Relaxed structures from a DFT study of these cases:
- a 2-atom Ni cluster on bare GaN(10-10)
- a single Ni adatom on bare GaN(10-10)
- a 3-atom Ni cluster on bare GaN(10-10)
- a 4-atom Ni cluster on bare GaN(10-10)
- a 5-atom Ni cluster on bare GaN(10-10)
- a 6-atom Ni cluster on bare GaN(10-10)

They can include metastable forms and reference structures, such as a clean host or a free molecule. Learned potentials proposed many of the starting structures, and made any amorphous part.

A slab (Ga48N48Ni), relaxed in r2SCAN+rVV10 with the first 48 atoms held:
97
Lattice="10.8451 0 0 -4.9375 9.0948 0 0 0 27.6" pbc="T T F"
N 8.517 0.959 2
N 0.464 2.475 2
N 3.256 3.991 2
N 6.048 5.507 2
N -2.005 7.022 2
N 0.787 8.538 2
Ga 1.319 0.9 2.248
Ga 4.111 2.416 2.248
Ga 6.903 3.932 2.248
Ga -1.15 5.448 2.248
Ga 1.642 6.964 2.248
Ga 4.434 8.479 2.248
Ga 6.825 0.746 2.797
Ga -1.228 2.262 2.797
Ga 1.564 3.778 2.797
Ga 4.356 5.293 2.797
Ga -3.697 6.809 2.797
Ga -0.904 8.325 2.797
N 3.105 0.939 2.882
N 5.898 2.455 2.882
N -2.156 3.97 2.882
N 0.637 5.486 2.882
N 3.429 7.002 2.882
N -4.624 8.518 2.882
N 7.118 0.207 4.729
N -0.935 1.723 4.729
N 1.857 3.238 4.729
N 4.649 4.754 4.729
N -3.404 6.27 4.729
N -0.612 7.786 4.729
Ga -0.011 0.02 4.779
Ga 2.781 1.536 4.779
Ga 5.573 3.052 4.779
Ga -2.48 4.567 4.779
Ga 0.312 6.083 4.779
Ga 3.105 7.599 4.779
N 1.699 0.199 5.649
Ga 8.215 1.514 5.622
N 4.491 1.715 5.649
Ga 0.162 3.03 5.622
N 7.284 3.231 5.649
Ga 2.955 4.546 5.622
N -0.77 4.747 5.649
Ga 5.747 6.062 5.622
N 2.023 6.263 5.649
Ga -2.306 7.578 5.622
N 4.815 7.778 5.649
Ga 0.486 9.093 5.622
Ga 1.394 0.76 7.505
N 8.518 0.957 7.486
Ga 4.184 2.281 7.499
N 0.47 2.479 7.479
Ga 6.979 3.793 7.505
N 3.256 3.991 7.473
Ga -1.071 5.301 7.512
N 6.041 5.504 7.479
Ga 1.721 6.818 7.508
N -2.004 7.02 7.485
Ga 4.514 8.333 7.512
N 0.788 8.536 7.481
Ga 6.813 0.762 8.354
N 3.105 0.957 8.403
Ga -1.238 2.293 8.351
N 5.881 2.465 8.403
Ga 1.557 3.828 8.37
N 8.672 3.993 8.405
Ga 4.318 5.328 8.37
N 0.617 5.523 8.404
Ga 7.128 6.835 8.35
N 3.407 7.039 8.404
Ga -0.911 8.344 8.354
N -4.633 8.544 8.405
N 1.856 3.215 10.209
N 4.668 4.744 10.21
N 7.115 0.171 10.273
Ga 2.732 1.508 10.278
N 9.921 1.69 10.252
Ga 5.623 3.079 10.277
Ga -2.453 4.535 10.338
N -3.383 6.242 10.252
N -0.581 7.766 10.272
Ga 5.909 9.075 10.339
Ga 0.377 6.026 10.353
Ga 3.116 7.513 10.353
Ga 5.353 0.126 10.931
Ga 8.143 1.649 10.882
Ga 0.094 3.173 10.874
Ga 5.666 6.198 10.873
Ga -2.378 7.712 10.882
N 1.704 0.193 11.139
N 7.286 3.224 11.139
N -0.767 4.746 11.136
N 2.063 6.186 11.135
N 4.813 7.776 11.136
N 4.47 1.758 11.152
Ga 2.954 4.547 11.199
Ni 3.91 2.788 12.573

A slab (Ga48N48Ni), relaxed in r2SCAN+rVV10 with the first 48 atoms held:
97
Lattice="10.8451 0 0 -4.9375 9.0948 0 0 0 27.6" pbc="T T F"
N 8.517 0.959 2
N 0.464 2.475 2
N 3.256 3.991 2
N 6.048 5.507 2
N -2.005 7.022 2
N 0.787 8.538 2
Ga 1.319 0.9 2.248
Ga 4.111 2.416 2.248
Ga 6.903 3.932 2.248
Ga -1.15 5.448 2.248
Ga 1.642 6.964 2.248
Ga 4.434 8.479 2.248
Ga 6.825 0.746 2.797
Ga -1.228 2.262 2.797
Ga 1.564 3.778 2.797
Ga 4.356 5.293 2.797
Ga -3.697 6.809 2.797
Ga -0.904 8.325 2.797
N 3.105 0.939 2.882
N 5.898 2.455 2.882
N -2.156 3.97 2.882
N 0.637 5.486 2.882
N 3.429 7.002 2.882
N -4.624 8.518 2.882
N 7.118 0.207 4.729
N -0.935 1.723 4.729
N 1.857 3.238 4.729
N 4.649 4.754 4.729
N -3.404 6.27 4.729
N -0.612 7.786 4.729
Ga -0.011 0.02 4.779
Ga 2.781 1.536 4.779
Ga 5.573 3.052 4.779
Ga -2.48 4.567 4.779
Ga 0.312 6.083 4.779
Ga 3.105 7.599 4.779
N 1.699 0.199 5.649
Ga 8.215 1.514 5.622
N 4.491 1.715 5.649
Ga 0.162 3.03 5.622
N 7.284 3.231 5.649
Ga 2.955 4.546 5.622
N -0.77 4.747 5.649
Ga 5.747 6.062 5.622
N 2.023 6.263 5.649
Ga -2.306 7.578 5.622
N 4.815 7.778 5.649
Ga 0.486 9.093 5.622
Ga 1.393 0.761 7.507
N 8.523 0.956 7.481
Ga 4.188 2.275 7.506
N 0.469 2.481 7.483
Ga 6.979 3.793 7.507
N 3.257 3.989 7.475
Ga -1.071 5.301 7.508
N 6.04 5.506 7.483
Ga 1.719 6.822 7.504
N -2.006 7.016 7.481
Ga 4.515 8.333 7.508
N 0.788 8.536 7.481
Ga 6.81 0.782 8.343
Ga -0.926 8.358 8.343
N 3.091 0.963 8.395
Ga -1.239 2.295 8.353
N 5.885 2.48 8.395
Ga 1.565 3.81 8.373
N -2.17 3.996 8.404
Ga 4.329 5.31 8.373
N 0.628 5.514 8.408
Ga 7.126 6.837 8.353
N 3.409 7.024 8.408
N -4.638 8.544 8.404
N 7.136 0.188 10.241
N 1.88 3.214 10.238
N 4.656 4.721 10.238
N -0.606 7.76 10.241
Ga 2.793 1.503 10.322
N -0.916 1.702 10.254
Ga 5.596 3.024 10.322
Ga 8.378 4.534 10.336
Ga 0.295 6.039 10.305
N 7.449 6.243 10.255
Ga 3.151 7.589 10.305
Ga -4.928 9.086 10.337
Ga 5.346 0.142 10.868
Ga 8.142 1.665 10.878
Ga 0.106 3.175 10.889
Ga 5.656 6.188 10.889
Ga -2.392 7.722 10.878
N 1.699 0.204 11.136
N 4.492 1.717 11.114
N 7.281 3.233 11.138
Ga 2.952 4.551 11.126
N -0.775 4.743 11.138
N 2.007 6.291 11.095
N 4.821 7.779 11.138
Ni 2.235 5.87 12.802

A slab (Ga48N48Ni), relaxed in PBEsol with the first 48 atoms held:
97
Lattice="10.8451 0 0 -4.9375 9.0948 0 0 0 27.6" pbc="T T F"
N 8.517 0.959 2
N 0.464 2.475 2
N 3.256 3.991 2
N 6.048 5.507 2
N -2.005 7.022 2
N 0.787 8.538 2
Ga 1.319 0.9 2.248
Ga 4.111 2.416 2.248
Ga 6.903 3.932 2.248
Ga -1.15 5.448 2.248
Ga 1.642 6.964 2.248
Ga 4.434 8.479 2.248
Ga 6.825 0.746 2.797
Ga -1.228 2.262 2.797
Ga 1.564 3.778 2.797
Ga 4.356 5.293 2.797
Ga -3.697 6.809 2.797
Ga -0.904 8.325 2.797
N 3.105 0.939 2.882
N 5.898 2.455 2.882
N -2.156 3.97 2.882
N 0.637 5.486 2.882
N 3.429 7.002 2.882
N -4.624 8.518 2.882
N 7.118 0.207 4.729
N -0.935 1.723 4.729
N 1.857 3.238 4.729
N 4.649 4.754 4.729
N -3.404 6.27 4.729
N -0.612 7.786 4.729
Ga -0.011 0.02 4.779
Ga 2.781 1.536 4.779
Ga 5.573 3.052 4.779
Ga -2.48 4.567 4.779
Ga 0.312 6.083 4.779
Ga 3.105 7.599 4.779
N 1.699 0.199 5.649
Ga 8.215 1.514 5.622
N 4.491 1.715 5.649
Ga 0.162 3.03 5.622
N 7.284 3.231 5.649
Ga 2.955 4.546 5.622
N -0.77 4.747 5.649
Ga 5.747 6.062 5.622
N 2.023 6.263 5.649
Ga -2.306 7.578 5.622
N 4.815 7.778 5.649
Ga 0.486 9.093 5.622
Ga 1.395 0.758 7.51
N 8.516 0.956 7.49
Ga 4.185 2.279 7.506
N 0.469 2.476 7.479
Ga 6.98 3.79 7.51
N 3.256 3.991 7.475
Ga -1.071 5.303 7.516
N 6.044 5.503 7.479
Ga 1.721 6.819 7.512
N -2.002 7.022 7.489
Ga 4.512 8.334 7.516
N 0.788 8.536 7.484
Ga 6.811 0.76 8.367
N 3.105 0.957 8.414
Ga -1.238 2.292 8.357
N 5.882 2.465 8.415
Ga 1.552 3.828 8.368
N 8.674 3.993 8.413
Ga 4.32 5.331 8.368
N 0.617 5.526 8.414
Ga 7.129 6.834 8.357
N 3.406 7.04 8.415
Ga -0.909 8.344 8.367
N -4.635 8.543 8.413
N 1.848 3.209 10.206
N 4.679 4.747 10.207
N 7.113 0.163 10.288
Ga 2.721 1.502 10.294
N 9.924 1.687 10.259
Ga 5.633 3.084 10.297
Ga -2.449 4.533 10.348
N -3.38 6.238 10.259
N -0.572 7.765 10.288
Ga 5.908 9.071 10.347
Ga 0.384 6.022 10.368
Ga 3.116 7.506 10.368
Ga 8.142 1.645 10.886
Ga 0.087 3.176 10.878
Ga 5.666 6.207 10.875
Ga -2.376 7.71 10.886
Ga 5.352 0.129 10.969
N 1.698 0.186 11.161
N 4.459 1.772 11.159
N 7.295 3.225 11.162
Ga 2.966 4.524 11.165
N -0.767 4.752 11.162
N 2.075 6.166 11.158
N 4.809 7.78 11.162
Ni 3.914 2.757 12.548

A slab (Ga48N48Ni), relaxed in rev-vdW-DF2 with the first 48 atoms held:
97
Lattice="10.8451 0 0 -4.9375 9.0948 0 0 0 27.6" pbc="T T F"
N 8.517 0.959 2
N 0.464 2.475 2
N 3.256 3.991 2
N 6.048 5.507 2
N -2.005 7.022 2
N 0.787 8.538 2
Ga 1.319 0.9 2.248
Ga 4.111 2.416 2.248
Ga 6.903 3.932 2.248
Ga -1.15 5.448 2.248
Ga 1.642 6.964 2.248
Ga 4.434 8.479 2.248
Ga 6.825 0.746 2.797
Ga -1.228 2.262 2.797
Ga 1.564 3.778 2.797
Ga 4.356 5.293 2.797
Ga -3.697 6.809 2.797
Ga -0.904 8.325 2.797
N 3.105 0.939 2.882
N 5.898 2.455 2.882
N -2.156 3.97 2.882
N 0.637 5.486 2.882
N 3.429 7.002 2.882
N -4.624 8.518 2.882
N 7.118 0.207 4.729
N -0.935 1.723 4.729
N 1.857 3.238 4.729
N 4.649 4.754 4.729
N -3.404 6.27 4.729
N -0.612 7.786 4.729
Ga -0.011 0.02 4.779
Ga 2.781 1.536 4.779
Ga 5.573 3.052 4.779
Ga -2.48 4.567 4.779
Ga 0.312 6.083 4.779
Ga 3.105 7.599 4.779
N 1.699 0.199 5.649
Ga 8.215 1.514 5.622
N 4.491 1.715 5.649
Ga 0.162 3.03 5.622
N 7.284 3.231 5.649
Ga 2.955 4.546 5.622
N -0.77 4.747 5.649
Ga 5.747 6.062 5.622
N 2.023 6.263 5.649
Ga -2.306 7.578 5.622
N 4.815 7.778 5.649
Ga 0.486 9.093 5.622
Ga 1.396 0.755 7.528
N 8.516 0.957 7.504
Ga 4.186 2.277 7.523
N 0.469 2.478 7.495
Ga 6.982 3.788 7.528
N 3.255 3.992 7.489
Ga -1.069 5.3 7.535
N 6.043 5.504 7.495
Ga 1.723 6.815 7.531
N -2.003 7.022 7.504
Ga 4.514 8.33 7.535
N 0.788 8.536 7.498
Ga 6.814 0.755 8.401
N 3.105 0.957 8.45
Ga -1.236 2.288 8.391
N 5.882 2.464 8.449
Ga 1.555 3.823 8.405
Ga 4.323 5.326 8.405
Ga 7.131 6.83 8.391
Ga -0.906 8.339 8.401
N 8.673 3.993 8.451
N 0.617 5.526 8.453
N 3.406 7.04 8.453
N -4.635 8.544 8.451
N 7.113 0.165 10.334
Ga 2.727 1.499 10.34
N 9.924 1.687 10.305
Ga 5.634 3.077 10.34
N 1.854 3.213 10.256
N 4.672 4.743 10.256
N -3.381 6.239 10.305
N -0.574 7.767 10.334
Ga -2.447 4.53 10.401
Ga 0.384 6.021 10.422
Ga 3.118 7.505 10.422
Ga 5.91 9.067 10.401
Ga 8.147 1.638 10.975
Ga 0.096 3.166 10.964
Ga 5.669 6.192 10.964
Ga -2.373 7.702 10.975
Ga 5.359 0.118 11.06
N 1.699 0.192 11.233
N 4.458 1.776 11.24
N 7.289 3.227 11.233
N -0.768 4.751 11.236
N 2.07 6.175 11.237
N 4.81 7.779 11.237
Ga 2.967 4.522 11.257
Ni 3.93 2.755 12.664

A slab (Ga48N48Ni2, net moment 2 μB), relaxed in r2SCAN+rVV10 with the first 48 atoms held:
98
Lattice="10.8451 0 0 -4.9375 9.0948 0 0 0 27.6" pbc="T T F"
N 8.517 0.959 2
N 0.464 2.475 2
N 3.256 3.991 2
N 6.048 5.507 2
N -2.005 7.022 2
N 0.787 8.538 2
Ga 1.319 0.9 2.248
Ga 4.111 2.416 2.248
Ga 6.903 3.932 2.248
Ga -1.15 5.448 2.248
Ga 1.642 6.964 2.248
Ga 4.434 8.479 2.248
Ga 6.825 0.746 2.797
Ga -1.228 2.262 2.797
Ga 1.564 3.778 2.797
Ga 4.356 5.293 2.797
Ga -3.697 6.809 2.797
Ga -0.904 8.325 2.797
N 3.105 0.939 2.882
N 5.898 2.455 2.882
N -2.156 3.97 2.882
N 0.637 5.486 2.882
N 3.429 7.002 2.882
N -4.624 8.518 2.882
N 7.118 0.207 4.729
N -0.935 1.723 4.729
N 1.857 3.238 4.729
N 4.649 4.754 4.729
N -3.404 6.27 4.729
N -0.612 7.786 4.729
Ga -0.011 0.02 4.779
Ga 2.781 1.536 4.779
Ga 5.573 3.052 4.779
Ga -2.48 4.567 4.779
Ga 0.312 6.083 4.779
Ga 3.105 7.599 4.779
N 1.699 0.199 5.649
Ga 8.215 1.514 5.622
N 4.491 1.715 5.649
Ga 0.162 3.03 5.622
N 7.284 3.231 5.649
Ga 2.955 4.546 5.622
N -0.77 4.747 5.649
Ga 5.747 6.062 5.622
N 2.023 6.263 5.649
Ga -2.306 7.578 5.622
N 4.815 7.778 5.649
Ga 0.486 9.093 5.622
Ga 1.396 0.756 7.513
N 8.524 0.959 7.482
Ga 4.178 2.282 7.492
N 0.475 2.481 7.492
Ga 6.979 3.803 7.491
N 3.254 3.991 7.466
Ga -1.072 5.305 7.513
N 6.048 5.508 7.465
Ga 1.718 6.815 7.51
N -2.015 7.016 7.491
Ga 4.518 8.335 7.51
N 0.784 8.531 7.482
Ga 6.826 0.745 8.345
Ga 4.323 5.355 8.348
N 3.109 0.963 8.413
Ga -1.232 2.283 8.355
N 5.9 2.451 8.375
Ga 1.568 3.827 8.384
N 8.667 3.981 8.413
N 0.616 5.517 8.412
Ga 7.105 6.832 8.385
N 3.4 7.055 8.396
Ga -0.919 8.34 8.355
N -4.638 8.551 8.413
N 4.653 4.746 10.121
Ga 5.563 3.071 10.184
N 7.132 0.182 10.276
Ga 2.742 1.504 10.299
N 9.911 1.685 10.272
N 1.873 3.219 10.253
Ga -2.431 4.583 10.299
N 7.448 6.246 10.253
N -0.581 7.766 10.272
Ga 0.381 6.031 10.36
Ga 3.158 7.503 10.358
Ga 5.904 9.028 10.361
Ga 5.358 0.124 10.914
Ga 8.146 1.638 10.913
Ga 0.1 3.168 10.882
Ga -2.387 7.704 10.882
N 1.704 0.193 11.146
N -0.767 4.74 11.146
N 2.063 6.204 11.141
N 4.843 7.712 11.141
N 4.481 1.75 11.165
N 7.26 3.258 11.165
Ga 2.993 4.593 11.158
Ga 5.687 6.055 11.159
Ni 4.287 3.022 12.572
Ni 6.299 4.114 12.571

A slab (Ga48N48Ni2, net moment 2 μB), relaxed in PBEsol with the first 48 atoms held:
98
Lattice="10.8451 0 0 -4.9375 9.0948 0 0 0 27.6" pbc="T T F"
N 8.517 0.959 2
N 0.464 2.475 2
N 3.256 3.991 2
N 6.048 5.507 2
N -2.005 7.022 2
N 0.787 8.538 2
Ga 1.319 0.9 2.248
Ga 4.111 2.416 2.248
Ga 6.903 3.932 2.248
Ga -1.15 5.448 2.248
Ga 1.642 6.964 2.248
Ga 4.434 8.479 2.248
Ga 6.825 0.746 2.797
Ga -1.228 2.262 2.797
Ga 1.564 3.778 2.797
Ga 4.356 5.293 2.797
Ga -3.697 6.809 2.797
Ga -0.904 8.325 2.797
N 3.105 0.939 2.882
N 5.898 2.455 2.882
N -2.156 3.97 2.882
N 0.637 5.486 2.882
N 3.429 7.002 2.882
N -4.624 8.518 2.882
N 7.118 0.207 4.729
N -0.935 1.723 4.729
N 1.857 3.238 4.729
N 4.649 4.754 4.729
N -3.404 6.27 4.729
N -0.612 7.786 4.729
Ga -0.011 0.02 4.779
Ga 2.781 1.536 4.779
Ga 5.573 3.052 4.779
Ga -2.48 4.567 4.779
Ga 0.312 6.083 4.779
Ga 3.105 7.599 4.779
N 1.699 0.199 5.649
Ga 8.215 1.514 5.622
N 4.491 1.715 5.649
Ga 0.162 3.03 5.622
N 7.284 3.231 5.649
Ga 2.955 4.546 5.622
N -0.77 4.747 5.649
Ga 5.747 6.062 5.622
N 2.023 6.263 5.649
Ga -2.306 7.578 5.622
N 4.815 7.778 5.649
Ga 0.486 9.093 5.622
Ga 1.397 0.756 7.518
N 8.523 0.96 7.486
Ga 4.179 2.281 7.496
N 0.474 2.48 7.495
Ga 6.98 3.801 7.496
N 3.253 3.991 7.467
Ga -1.072 5.304 7.518
N 6.05 5.509 7.467
Ga 1.716 6.816 7.512
N -2.015 7.017 7.495
Ga 4.518 8.337 7.512
N 0.783 8.533 7.486
Ga 4.322 5.358 8.345
Ga 6.827 0.743 8.359
N 3.11 0.963 8.424
Ga -1.232 2.28 8.367
N 5.9 2.45 8.385
Ga 1.568 3.824 8.392
N 8.667 3.98 8.424
N 0.617 5.516 8.421
Ga 7.107 6.831 8.392
N 3.399 7.056 8.402
Ga -0.917 8.339 8.367
N -4.639 8.55 8.421
N 4.652 4.749 10.117
Ga 5.562 3.073 10.195
N 7.136 0.174 10.291
Ga 2.737 1.5 10.312
N 9.912 1.68 10.286
N 1.874 3.218 10.263
Ga -2.425 4.585 10.312
N 7.449 6.244 10.263
N -0.578 7.761 10.285
Ga 0.386 6.026 10.372
Ga 3.161 7.494 10.369
Ga 5.905 9.022 10.372
Ga 5.362 0.119 10.94
Ga 8.148 1.632 10.94
Ga 0.099 3.168 10.89
Ga -2.387 7.706 10.89
N 1.7 0.193 11.169
N 4.478 1.749 11.186
N 7.263 3.26 11.186
Ga 3.002 4.583 11.165
N -0.764 4.742 11.169
Ga 5.69 6.043 11.165
N 2.068 6.197 11.161
N 4.845 7.704 11.161
Ni 4.312 3.015 12.538
Ni 6.291 4.09 12.539

A slab (Ga48N48Ni2, net moment 2 μB), relaxed in rev-vdW-DF2 with the first 48 atoms held:
98
Lattice="10.8451 0 0 -4.9375 9.0948 0 0 0 27.6" pbc="T T F"
N 8.517 0.959 2
N 0.464 2.475 2
N 3.256 3.991 2
N 6.048 5.507 2
N -2.005 7.022 2
N 0.787 8.538 2
Ga 1.319 0.9 2.248
Ga 4.111 2.416 2.248
Ga 6.903 3.932 2.248
Ga -1.15 5.448 2.248
Ga 1.642 6.964 2.248
Ga 4.434 8.479 2.248
Ga 6.825 0.746 2.797
Ga -1.228 2.262 2.797
Ga 1.564 3.778 2.797
Ga 4.356 5.293 2.797
Ga -3.697 6.809 2.797
Ga -0.904 8.325 2.797
N 3.105 0.939 2.882
N 5.898 2.455 2.882
N -2.156 3.97 2.882
N 0.637 5.486 2.882
N 3.429 7.002 2.882
N -4.624 8.518 2.882
N 7.118 0.207 4.729
N -0.935 1.723 4.729
N 1.857 3.238 4.729
N 4.649 4.754 4.729
N -3.404 6.27 4.729
N -0.612 7.786 4.729
Ga -0.011 0.02 4.779
Ga 2.781 1.536 4.779
Ga 5.573 3.052 4.779
Ga -2.48 4.567 4.779
Ga 0.312 6.083 4.779
Ga 3.105 7.599 4.779
N 1.699 0.199 5.649
Ga 8.215 1.514 5.622
N 4.491 1.715 5.649
Ga 0.162 3.03 5.622
N 7.284 3.231 5.649
Ga 2.955 4.546 5.622
N -0.77 4.747 5.649
Ga 5.747 6.062 5.622
N 2.023 6.263 5.649
Ga -2.306 7.578 5.622
N 4.815 7.778 5.649
Ga 0.486 9.093 5.622
Ga 1.397 0.754 7.536
N 8.523 0.96 7.5
Ga 4.179 2.278 7.513
N 0.473 2.482 7.51
Ga 6.982 3.8 7.513
N 3.254 3.993 7.484
Ga -1.07 5.302 7.536
N 6.047 5.51 7.484
Ga 1.718 6.812 7.532
N -2.015 7.019 7.51
Ga 4.52 8.333 7.532
N 0.783 8.533 7.5
Ga 6.829 0.74 8.392
Ga -1.231 2.277 8.4
N 5.9 2.451 8.416
Ga 1.569 3.82 8.426
Ga 4.326 5.35 8.389
Ga 7.11 6.828 8.426
N 3.4 7.056 8.441
Ga -0.915 8.336 8.401
N 3.108 0.964 8.46
N 8.667 3.981 8.46
N 0.616 5.517 8.46
N -4.639 8.551 8.46
Ga 5.566 3.066 10.24
N 4.653 4.746 10.179
N 7.135 0.175 10.334
N 9.913 1.682 10.33
N 1.876 3.22 10.309
N 7.446 6.244 10.309
N -0.58 7.761 10.33
Ga 2.743 1.498 10.362
Ga -2.427 4.578 10.362
Ga 0.385 6.024 10.426
Ga 3.161 7.495 10.422
Ga 5.906 9.022 10.426
Ga 5.368 0.107 11.027
Ga 8.154 1.62 11.027
Ga 0.104 3.161 10.977
Ga -2.384 7.698 10.977
N 1.702 0.198 11.244
Ga 3 4.581 11.248
N -0.77 4.744 11.244
Ga 5.693 6.043 11.248
N 2.063 6.205 11.239
N 4.841 7.713 11.239
N 4.484 1.754 11.256
N 7.255 3.258 11.256
Ni 4.298 3.004 12.655
Ni 6.308 4.095 12.655

A slab (Ga48N48Ni3, net moment 2 μB), relaxed in r2SCAN+rVV10 with the first 48 atoms held:
99
Lattice="10.8451 0 0 -4.9375 9.0948 0 0 0 27.6" pbc="T T F"
N 8.517 0.959 2
N 0.464 2.475 2
N 3.256 3.991 2
N 6.048 5.507 2
N -2.005 7.022 2
N 0.787 8.538 2
Ga 1.319 0.9 2.248
Ga 4.111 2.416 2.248
Ga 6.903 3.932 2.248
Ga -1.15 5.448 2.248
Ga 1.642 6.964 2.248
Ga 4.434 8.479 2.248
Ga 6.825 0.746 2.797
Ga -1.228 2.262 2.797
Ga 1.564 3.778 2.797
Ga 4.356 5.293 2.797
Ga -3.697 6.809 2.797
Ga -0.904 8.325 2.797
N 3.105 0.939 2.882
N 5.898 2.455 2.882
N -2.156 3.97 2.882
N 0.637 5.486 2.882
N 3.429 7.002 2.882
N -4.624 8.518 2.882
N 7.118 0.207 4.729
N -0.935 1.723 4.729
N 1.857 3.238 4.729
N 4.649 4.754 4.729
N -3.404 6.27 4.729
N -0.612 7.786 4.729
Ga -0.011 0.02 4.779
Ga 2.781 1.536 4.779
Ga 5.573 3.052 4.779
Ga -2.48 4.567 4.779
Ga 0.312 6.083 4.779
Ga 3.105 7.599 4.779
N 1.699 0.199 5.649
Ga 8.215 1.514 5.622
N 4.491 1.715 5.649
Ga 0.162 3.03 5.622
N 7.284 3.231 5.649
Ga 2.955 4.546 5.622
N -0.77 4.747 5.649
Ga 5.747 6.062 5.622
N 2.023 6.263 5.649
Ga -2.306 7.578 5.622
N 4.815 7.778 5.649
Ga 0.486 9.093 5.622
Ga 1.394 0.754 7.515
N 8.526 0.959 7.482
Ga 4.178 2.282 7.494
N 0.474 2.48 7.493
Ga 6.981 3.802 7.493
N 3.251 3.989 7.46
Ga -1.07 5.305 7.514
N 6.052 5.508 7.46
Ga 1.717 6.817 7.508
N -2.016 7.016 7.493
Ga 4.519 8.337 7.508
N 0.782 8.532 7.483
Ga 6.825 0.749 8.343
Ga 4.326 5.352 8.332
N 3.105 0.965 8.416
Ga -1.232 2.285 8.358
N 5.9 2.451 8.378
Ga 1.57 3.824 8.385
N 8.668 3.984 8.415
N 0.621 5.516 8.415
Ga 7.105 6.827 8.391
N 3.402 7.053 8.391
Ga -0.923 8.342 8.355
N -4.641 8.546 8.417
N 4.651 4.736 10.09
Ga 5.573 3.069 10.194
N 7.133 0.184 10.267
Ga 2.742 1.501 10.306
N 9.922 1.684 10.268
N 1.881 3.225 10.264
Ga -2.432 4.581 10.307
N 7.436 6.242 10.263
Ga 3.155 7.514 10.341
N -0.588 7.766 10.271
Ga 0.373 6.037 10.358
Ga 5.904 9.026 10.364
Ga 5.361 0.12 10.908
Ga 8.16 1.629 10.921
Ga 0.103 3.168 10.885
Ga -2.393 7.699 10.885
Ga 2.992 4.612 11.125
N -0.762 4.741 11.146
N 2.054 6.229 11.144
N 4.831 7.716 11.15
N 1.702 0.19 11.151
N 4.478 1.737 11.168
N 7.283 3.245 11.167
Ga 5.67 6.038 11.174
Ni 6.29 4.101 12.532
Ni 4.339 3.003 12.59
Ni 4.298 5.179 13.163

A slab (Ga48N48Ni3, net moment 2 μB), relaxed in r2SCAN+rVV10 with the first 48 atoms held:
99
Lattice="10.8451 0 0 -4.9375 9.0948 0 0 0 27.6" pbc="T T F"
N 8.517 0.959 2
N 0.464 2.475 2
N 3.256 3.991 2
N 6.048 5.507 2
N -2.005 7.022 2
N 0.787 8.538 2
Ga 1.319 0.9 2.248
Ga 4.111 2.416 2.248
Ga 6.903 3.932 2.248
Ga -1.15 5.448 2.248
Ga 1.642 6.964 2.248
Ga 4.434 8.479 2.248
Ga 6.825 0.746 2.797
Ga -1.228 2.262 2.797
Ga 1.564 3.778 2.797
Ga 4.356 5.293 2.797
Ga -3.697 6.809 2.797
Ga -0.904 8.325 2.797
N 3.105 0.939 2.882
N 5.898 2.455 2.882
N -2.156 3.97 2.882
N 0.637 5.486 2.882
N 3.429 7.002 2.882
N -4.624 8.518 2.882
N 7.118 0.207 4.729
N -0.935 1.723 4.729
N 1.857 3.238 4.729
N 4.649 4.754 4.729
N -3.404 6.27 4.729
N -0.612 7.786 4.729
Ga -0.011 0.02 4.779
Ga 2.781 1.536 4.779
Ga 5.573 3.052 4.779
Ga -2.48 4.567 4.779
Ga 0.312 6.083 4.779
Ga 3.105 7.599 4.779
N 1.699 0.199 5.649
Ga 8.215 1.514 5.622
N 4.491 1.715 5.649
Ga 0.162 3.03 5.622
N 7.284 3.231 5.649
Ga 2.955 4.546 5.622
N -0.77 4.747 5.649
Ga 5.747 6.062 5.622
N 2.023 6.263 5.649
Ga -2.306 7.578 5.622
N 4.815 7.778 5.649
Ga 0.486 9.093 5.622
Ga 1.392 0.761 7.506
N 8.524 0.964 7.486
Ga 4.188 2.279 7.506
N 0.465 2.477 7.476
Ga 6.982 3.791 7.509
N 3.254 3.991 7.476
Ga -1.075 5.302 7.502
N 6.04 5.503 7.486
Ga 1.723 6.821 7.501
N -2.007 7.017 7.481
Ga 4.511 8.337 7.508
N 0.793 8.537 7.481
Ga 6.813 0.784 8.349
Ga 7.124 6.839 8.35
Ga -0.924 8.361 8.338
N 3.093 0.962 8.387
Ga -1.225 2.296 8.376
N 5.885 2.483 8.402
Ga 1.554 3.797 8.375
N -2.164 3.998 8.412
Ga 4.327 5.309 8.375
N 0.624 5.508 8.394
N 3.41 7.024 8.41
N 6.204 8.543 8.402
N 7.139 0.186 10.249
N 1.876 3.205 10.21
N 7.446 6.241 10.249
N -0.599 7.763 10.234
Ga 2.799 1.503 10.312
N -0.91 1.702 10.258
Ga 5.593 3.02 10.336
Ga 8.36 4.525 10.32
N 4.651 4.722 10.261
Ga 0.323 6.055 10.263
Ga 3.146 7.583 10.314
Ga 5.913 9.082 10.335
Ga 5.35 0.142 10.872
Ga 8.154 1.659 10.888
Ga 5.66 6.193 10.889
Ga -2.385 7.717 10.873
N 1.703 0.198 11.12
N 4.489 1.712 11.12
Ga 0.172 3.066 11.077
N 7.282 3.227 11.146
Ga 2.917 4.559 11.072
N -0.788 4.766 11.116
N 2.016 6.289 11.108
N 4.818 7.777 11.146
Ni -0.089 4.497 12.84
Ni 1.873 5.595 12.84
Ni 1.452 4.116 14.463
